Relaxed surfaces of SrRhO3 (Pnma)

Miller indices refer to the conventional cell with roughly a = 5.6 Å, b = 7.9 Å, c = 5.6 Å. A slab's termination, or an adsorbate's site, needn't be the most stable one. Unless it was free, the lattice is the bulk crystal's, which may come from another functional.

A (100) slab with CH3 added as an adsorbate (CH3O48Rh16Sr16, net moment 14.4 μB), relaxed in RPBE with the first 40 atoms held:
84
Lattice="5.6472 7.9881 0 -5.6472 7.9881 0 0 0 26.3165" pbc="T T F"
O 1.167 4.105 6.578
O -4.48 7.878 6.578
O 1.167 7.878 6.578
O 1.167 12.093 6.578
Sr 0.039 1.997 7.401
O -2.526 5.991 7.421
O 3.122 5.991 7.421
Sr 0.039 9.985 7.401
O -2.937 9.985 7.573
O 2.711 9.985 7.573
Rh 2.647 4.062 7.723
Rh -3 7.92 7.723
Rh 2.647 7.92 7.723
Rh 2.647 12.05 7.723
Sr -0.039 5.991 7.763
Sr -0.039 13.979 7.763
O -1.155 3.787 8.715
O -1.155 8.195 8.715
O 4.492 8.195 8.715
O -1.155 11.775 8.715
O 1.713 4.345 9.427
O -3.934 7.638 9.427
O 1.713 7.638 9.427
O 1.713 12.333 9.427
Sr -2.713 9.985 10.212
Sr 2.934 9.985 10.212
O -0.444 5.991 10.335
O -0.444 13.979 10.335
O 0.425 1.997 10.364
Rh -0.006 4.014 10.43
Rh -0.006 7.968 10.43
O 0.425 9.985 10.364
Rh -0.006 12.003 10.43
Rh -0.006 15.956 10.43
Sr -2.833 5.991 10.896
Sr 2.814 5.991 10.896
O -1.674 3.704 11.631
O -1.674 8.278 11.631
O 3.973 8.278 11.631
O -1.674 11.692 11.631
O 1.15 4.28 12.182
O -4.497 7.694 12.185
O 1.143 7.699 12.18
O 1.149 12.286 12.183
Sr -0.023 1.987 12.921
Sr -0.016 9.995 12.918
Rh -2.827 8.01 13.373
Rh 2.81 8.017 13.383
O 2.367 9.995 13.443
Rh -2.831 11.952 13.379
Rh 2.82 11.972 13.379
O -2.387 5.993 13.457
O 3.237 5.996 13.485
O -3.28 9.982 13.48
Sr 0.109 5.982 13.599
Sr 0.106 13.983 13.605
O -1.123 3.609 14.41
O -1.124 8.377 14.402
O 4.506 8.361 14.432
O -1.108 11.647 14.393
O 1.664 4.177 15.09
O -3.953 7.775 15.111
O 1.662 7.814 15.096
O 1.673 12.206 15.098
Sr -2.825 9.994 16.041
Sr 2.787 10.014 15.985
Rh -0.16 3.893 16.108
Rh -0.174 8.063 16.089
Rh 5.567 8.05 16.077
Rh -0.167 11.935 16.105
O -0.106 5.99 16.21
Sr 2.875 5.98 16.284
O -0.119 14.002 16.299
Sr -2.724 5.97 16.398
O 0.301 10 16.401
O 0.318 1.982 16.451
O -1.661 11.891 17.239
O -1.644 3.873 17.261
O -1.638 8.094 17.256
O 3.901 8.127 17.359
C 4.291 8.249 18.727
H -0.813 1.202 18.911
H 4.924 7.401 19.049
H 3.385 8.25 19.36

A (100) slab with N added as an adsorbate (NO24Rh8Sr8, net moment 6.8 μB), relaxed in RPBE with the first 28 atoms held:
41
Lattice="5.6472 0 0 0 7.9881 0 0 0 26.3165" pbc="T T F"
O 1.167 4.105 6.578
O 1.167 7.878 6.578
Sr 0.039 1.997 7.401
O 3.122 5.991 7.421
O 2.711 1.997 7.573
Rh 2.647 4.062 7.723
Rh 2.647 7.92 7.723
Sr 5.608 5.991 7.763
O 4.492 0.207 8.715
O 4.492 3.787 8.715
O 1.713 4.345 9.427
O 1.713 7.638 9.427
Sr 2.934 1.997 10.212
O 5.203 5.991 10.335
O 0.425 1.997 10.364
Rh 5.641 4.014 10.43
Rh 5.641 7.968 10.43
Sr 2.814 5.991 10.896
O 3.973 0.29 11.631
O 3.973 3.704 11.631
O 1.15 4.284 12.185
O 1.15 7.698 12.185
Sr 5.638 1.997 12.92
Rh 2.818 0.02 13.386
Rh 2.818 3.974 13.386
O 2.379 1.997 13.481
O 3.248 5.991 13.453
Sr 0.11 5.991 13.604
O 4.497 3.645 14.39
O 4.461 0.317 14.562
O 1.635 4.202 15.033
O 1.663 7.754 14.959
Sr 2.628 2.012 16.046
Rh 5.266 3.929 16.138
O 5.356 5.847 16.092
Sr 2.725 6.012 16.403
Rh 5.407 0.137 16.454
O 0.199 2.114 16.494
O 3.732 0.196 17.257
O 3.813 3.892 17.298
N 0.893 7.637 17.58

A (100) slab with N added as an adsorbate (NO24Rh8Sr8, net moment 7.1 μB), relaxed in RPBE with the first 28 atoms held:
41
Lattice="5.6472 0 0 0 7.9881 0 0 0 26.3165" pbc="T T F"
O 1.167 4.105 6.578
O 1.167 7.878 6.578
Sr 0.039 1.997 7.401
O 3.122 5.991 7.421
O 2.711 1.997 7.573
Rh 2.647 4.062 7.723
Rh 2.647 7.92 7.723
Sr 5.608 5.991 7.763
O 4.492 0.207 8.715
O 4.492 3.787 8.715
O 1.713 4.345 9.427
O 1.713 7.638 9.427
Sr 2.934 1.997 10.212
O 5.203 5.991 10.335
O 0.425 1.997 10.364
Rh 5.641 4.014 10.43
Rh 5.641 7.968 10.43
Sr 2.814 5.991 10.896
O 3.973 0.29 11.631
O 3.973 3.704 11.631
O 1.15 4.284 12.185
O 1.15 7.698 12.185
Sr 5.638 1.997 12.92
Rh 2.818 0.02 13.386
Rh 2.818 3.974 13.386
O 2.379 1.997 13.481
O 3.248 5.991 13.453
Sr 0.11 5.991 13.604
O 4.375 0.297 14.426
O 4.54 3.636 14.421
O 1.646 7.608 15.027
O 1.721 4.196 15.126
Sr 2.981 1.951 16.009
Rh 5.589 3.904 16.118
O 5.421 5.961 16.098
O 0.436 1.94 16.163
Sr 2.999 6.007 16.421
Rh 0.237 7.969 16.555
O 4.138 0.135 17.191
O 4.166 3.817 17.297
N 1.262 7.735 17.869

A (100) slab with N added as an adsorbate (NO24Rh8Sr8, net moment 6.8 μB), relaxed in RPBE with the first 28 atoms held:
41
Lattice="5.6472 0 0 0 7.9881 0 0 0 26.3165" pbc="T T F"
O 1.167 4.105 6.578
O 1.167 7.878 6.578
Sr 0.039 1.997 7.401
O 3.122 5.991 7.421
O 2.711 1.997 7.573
Rh 2.647 4.062 7.723
Rh 2.647 7.92 7.723
Sr 5.608 5.991 7.763
O 4.492 0.207 8.715
O 4.492 3.787 8.715
O 1.713 4.345 9.427
O 1.713 7.638 9.427
Sr 2.934 1.997 10.212
O 5.203 5.991 10.335
O 0.425 1.997 10.364
Rh 5.641 4.014 10.43
Rh 5.641 7.968 10.43
Sr 2.814 5.991 10.896
O 3.973 0.29 11.631
O 3.973 3.704 11.631
O 1.15 4.284 12.185
O 1.15 7.698 12.185
Sr 5.638 1.997 12.92
Rh 2.818 0.02 13.386
Rh 2.818 3.974 13.386
O 2.379 1.997 13.481
O 3.248 5.991 13.453
Sr 0.11 5.991 13.604
O 4.503 3.683 14.383
O 4.48 0.312 14.595
O 1.59 4.17 15.042
O 1.734 7.807 15.014
Sr 2.552 2.043 15.981
Rh 5.234 3.936 16.145
O 5.389 5.957 16.186
Sr 2.652 5.919 16.254
Rh 5.199 0.091 16.423
O 0.098 2.072 16.481
O 3.742 3.889 17.291
N 5.115 7.902 18.175
O 4.668 7.684 19.244

A (100) slab with Cl added as an adsorbate (ClO24Rh8Sr8, net moment 8.8 μB), relaxed in RPBE with the first 28 atoms held:
41
Lattice="5.6472 0 0 0 7.9881 0 0 0 26.3165" pbc="T T F"
O 1.167 4.105 6.578
O 1.167 7.878 6.578
Sr 0.039 1.997 7.401
O 3.122 5.991 7.421
O 2.711 1.997 7.573
Rh 2.647 4.062 7.723
Rh 2.647 7.92 7.723
Sr 5.608 5.991 7.763
O 4.492 0.207 8.715
O 4.492 3.787 8.715
O 1.713 4.345 9.427
O 1.713 7.638 9.427
Sr 2.934 1.997 10.212
O 5.203 5.991 10.335
O 0.425 1.997 10.364
Rh 5.641 4.014 10.43
Rh 5.641 7.968 10.43
Sr 2.814 5.991 10.896
O 3.973 0.29 11.631
O 3.973 3.704 11.631
O 1.15 4.284 12.185
O 1.15 7.698 12.185
Sr 5.638 1.997 12.92
Rh 2.818 0.02 13.386
Rh 2.818 3.974 13.386
O 2.379 1.997 13.481
O 3.248 5.991 13.453
Sr 0.11 5.991 13.604
O 4.536 3.654 14.366
O 4.511 0.396 14.466
O 1.674 4.214 15.12
O 1.671 7.743 15.066
O 5.279 5.96 16.022
Sr 2.789 1.94 16.105
Rh 5.467 3.91 16.061
Rh 5.558 0.046 16.174
O 0.335 2.022 16.323
Sr 2.843 5.996 16.566
O 4.06 0.135 17.22
O 4.034 3.83 17.24
Cl 1.182 7.755 18.229
